Relaxed structures: P21/m HfSe3(001) on P63mc GaN(11-20)

3 cells of HfSe3(001) on 2 of GaN(11-20), with [100] along [0001]; the film is strained by −1.3% and −3.6% in the plane and +2.0% along its normal. The learned potential PET-MAD placed the film on the substrate, for up to three pairs of terminations. DFT then relaxed up to 6 Å on each side of the interface, with the rest of the substrate held and the rest of the film rigid, and the same atoms of each slab alone.

The interface (48 Ga, 18 Hf, 48 N and 54 Se atoms), relaxed in r2SCAN+rVV10:
168
Lattice="5.1828 0 0 0 11.0241 0 0 0 60.48" pbc="T T F"
N 3.25 0.934 7.351
N 0.658 4.575 7.351
N 3.25 6.446 7.351
N 0.658 10.087 7.351
Ga 5.057 0.725 7.579
Ga 2.465 4.783 7.577
Ga 5.057 6.237 7.579
Ga 2.465 10.295 7.577
N 0.642 1.835 8.938
Ga 2.592 1.857 8.899
N 3.233 3.675 8.938
Ga 5.181 3.653 8.899
N 0.642 7.347 8.938
Ga 2.592 7.369 8.899
N 3.233 9.187 8.938
Ga 5.181 9.165 8.899
N 3.223 0.927 10.527
N 0.632 4.583 10.527
N 3.223 6.439 10.527
N 0.632 10.095 10.527
Ga 5.177 0.911 10.555
Ga 2.586 4.6 10.555
Ga 5.177 6.424 10.555
Ga 2.586 10.112 10.555
N 0.639 1.837 12.122
Ga 2.591 1.837 12.122
Ga 0 3.675 12.122
N 3.23 3.675 12.122
N 0.639 7.349 12.122
Ga 2.591 7.349 12.122
Ga 0 9.187 12.122
N 3.23 9.187 12.122
Ga 0 0.919 13.713
N 3.23 0.919 13.713
N 0.639 4.593 13.713
Ga 2.591 4.593 13.713
Ga 0 6.431 13.713
N 3.23 6.431 13.713
N 0.639 10.105 13.713
Ga 2.591 10.105 13.713
N 0.639 1.837 15.304
Ga 2.591 1.837 15.304
Ga 0 3.675 15.304
N 3.23 3.675 15.304
N 0.639 7.349 15.304
Ga 2.591 7.349 15.304
Ga 0 9.187 15.304
N 3.23 9.187 15.304
Ga 0 0.919 16.895
N 3.23 0.919 16.895
N 0.639 4.593 16.895
Ga 2.591 4.593 16.895
Ga 0 6.431 16.895
N 3.23 6.431 16.895
N 0.639 10.105 16.895
Ga 2.591 10.105 16.895
N 0.639 1.837 18.486
Ga 2.591 1.837 18.486
Ga 0 3.675 18.486
N 3.23 3.675 18.486
N 0.639 7.349 18.486
Ga 2.591 7.349 18.486
Ga 0 9.187 18.486
N 3.23 9.187 18.486
Ga 0.001 0.915 20.073
N 3.233 0.915 20.071
N 0.641 4.598 20.07
Ga 2.592 4.598 20.072
Ga 0.001 6.434 20.079
N 3.231 6.433 20.078
N 0.64 10.104 20.078
Ga 2.591 10.104 20.077
Ga 2.59 1.841 21.643
Ga 5.181 3.67 21.64
N 0.637 1.83 21.657
N 3.229 3.681 21.653
N 0.635 7.343 21.666
Ga 2.587 7.359 21.657
N 3.226 9.195 21.663
Ga 5.178 9.179 21.658
N 0.65 4.608 23.249
Ga 0.003 0.894 23.28
N 3.238 0.904 23.255
Ga 2.597 4.618 23.274
Ga 0.001 6.431 23.3
N 3.237 6.431 23.266
N 0.641 10.104 23.27
Ga 2.589 10.105 23.296
Ga 2.482 2.013 24.622
Ga 5.075 3.5 24.611
Ga 2.485 7.491 24.692
Ga 5.075 9.036 24.693
N 0.666 1.824 24.812
N 3.261 3.689 24.803
N 0.654 7.344 24.845
N 3.243 9.18 24.825
Se 3.007 6.409 27.523
Se 0.042 10.034 27.558
Se 2.897 2.646 27.787
Se 0.106 2.755 27.812
Se 0.178 6.347 27.876
Se 2.86 10.078 27.872
Hf 4.105 8.215 29.34
Hf 4.115 0.866 29.391
Hf 4.072 4.543 29.382
Se 1.514 0.862 30.409
Se 1.493 4.545 30.405
Se 1.51 8.215 30.389
Se 4.094 2.707 31.374
Se 4.084 6.39 31.359
Se 4.111 10.039 31.362
Hf 1.505 2.702 32.392
Hf 1.505 6.377 32.392
Hf 1.505 10.052 32.392
Se 0.321 0.782 34.027
Se 2.68 0.959 34.031
Se 0.321 4.456 34.027
Se 2.68 4.634 34.031
Se 0.321 8.131 34.027
Se 2.68 8.308 34.031
Se 1.723 2.59 37.34
Se 4.071 2.815 37.328
Se 1.723 6.265 37.34
Se 4.071 6.489 37.328
Se 1.723 9.939 37.34
Se 4.071 10.164 37.328
Hf 2.902 0.866 38.984
Hf 2.902 4.541 38.984
Hf 2.902 8.216 38.984
Se 0.313 0.868 40.004
Se 0.313 4.542 40.004
Se 0.313 8.217 40.004
Se 2.908 2.702 40.969
Se 2.908 6.377 40.969
Se 2.908 10.051 40.969
Hf 0.318 2.702 41.995
Hf 0.318 6.377 41.995
Hf 0.318 10.052 41.995
Se 4.317 0.782 43.63
Se 1.493 0.959 43.634
Se 4.317 4.456 43.63
Se 1.493 4.634 43.634
Se 4.317 8.131 43.63
Se 1.493 8.308 43.634
Se 0.537 2.59 46.943
Se 2.884 2.815 46.93
Se 0.537 6.265 46.943
Se 2.884 6.489 46.93
Se 0.537 9.939 46.943
Se 2.884 10.164 46.93
Hf 1.716 0.866 48.587
Hf 1.716 4.541 48.587
Hf 1.716 8.216 48.587
Se 4.306 0.867 49.612
Se 4.306 4.542 49.612
Se 4.306 8.217 49.612
Se 1.716 2.703 50.568
Se 1.716 6.377 50.568
Se 1.716 10.052 50.568
Hf 4.306 2.705 51.613
Hf 4.306 6.38 51.613
Hf 4.306 10.054 51.613
Se 0.314 0.858 53.221
Se 3.116 0.878 53.23
Se 0.314 4.533 53.221
Se 3.116 4.553 53.23
Se 0.314 8.208 53.221
Se 3.116 8.228 53.23

The strained slab of P21/m HfSe3(001) alone (18 Hf and 54 Se atoms), relaxed in r2SCAN+rVV10:
72
Lattice="5.1828 0 0 0 11.0241 0 0 0 40.32" pbc="T T F"
Se 2.903 2.726 7.397
Se 0.068 6.368 7.404
Se 2.871 6.4 7.444
Se 0.086 10.046 7.43
Se 2.889 10.072 7.418
Se 0.099 2.693 7.451
Hf 4.075 0.872 9.054
Hf 4.075 4.547 9.053
Hf 4.075 8.221 9.054
Se 1.484 0.871 10.085
Se 1.484 4.546 10.085
Se 1.484 8.221 10.085
Se 4.074 2.709 11.042
Se 4.076 6.384 11.042
Se 4.075 10.059 11.042
Hf 1.484 2.707 12.073
Hf 1.484 6.381 12.073
Hf 1.484 10.056 12.073
Se 0.301 0.786 13.708
Se 2.66 0.964 13.712
Se 0.301 4.461 13.708
Se 2.66 4.638 13.712
Se 0.301 8.136 13.708
Se 2.66 8.313 13.712
Se 1.703 2.595 17.021
Se 4.051 2.819 17.009
Se 1.703 6.269 17.021
Se 4.051 6.494 17.009
Se 1.703 9.944 17.021
Se 4.051 10.169 17.009
Hf 2.882 0.871 18.666
Hf 2.882 4.545 18.666
Hf 2.882 8.22 18.666
Se 0.293 0.872 19.685
Se 0.293 4.547 19.685
Se 0.293 8.222 19.685
Se 2.888 2.707 20.651
Se 2.888 6.381 20.651
Se 2.888 10.056 20.651
Hf 0.298 2.707 21.676
Hf 0.298 6.381 21.676
Hf 0.298 10.056 21.676
Se 4.297 0.786 23.311
Se 1.473 0.964 23.315
Se 4.297 4.461 23.311
Se 1.473 4.638 23.315
Se 4.297 8.136 23.311
Se 1.473 8.313 23.315
Se 0.516 2.595 26.624
Se 2.864 2.819 26.611
Se 0.516 6.269 26.624
Se 2.864 6.494 26.611
Se 0.516 9.944 26.624
Se 2.864 10.169 26.611
Hf 1.696 0.871 28.268
Hf 1.696 4.545 28.268
Hf 1.696 8.22 28.268
Se 4.286 0.872 29.293
Se 4.286 4.547 29.293
Se 4.286 8.221 29.293
Se 1.696 2.707 30.249
Se 1.696 6.382 30.249
Se 1.696 10.057 30.249
Hf 4.286 2.71 31.295
Hf 4.286 6.384 31.295
Hf 4.286 10.059 31.295
Se 0.293 0.863 32.902
Se 3.096 0.883 32.911
Se 0.293 4.538 32.902
Se 3.096 4.558 32.911
Se 0.293 8.213 32.902
Se 3.096 8.232 32.911
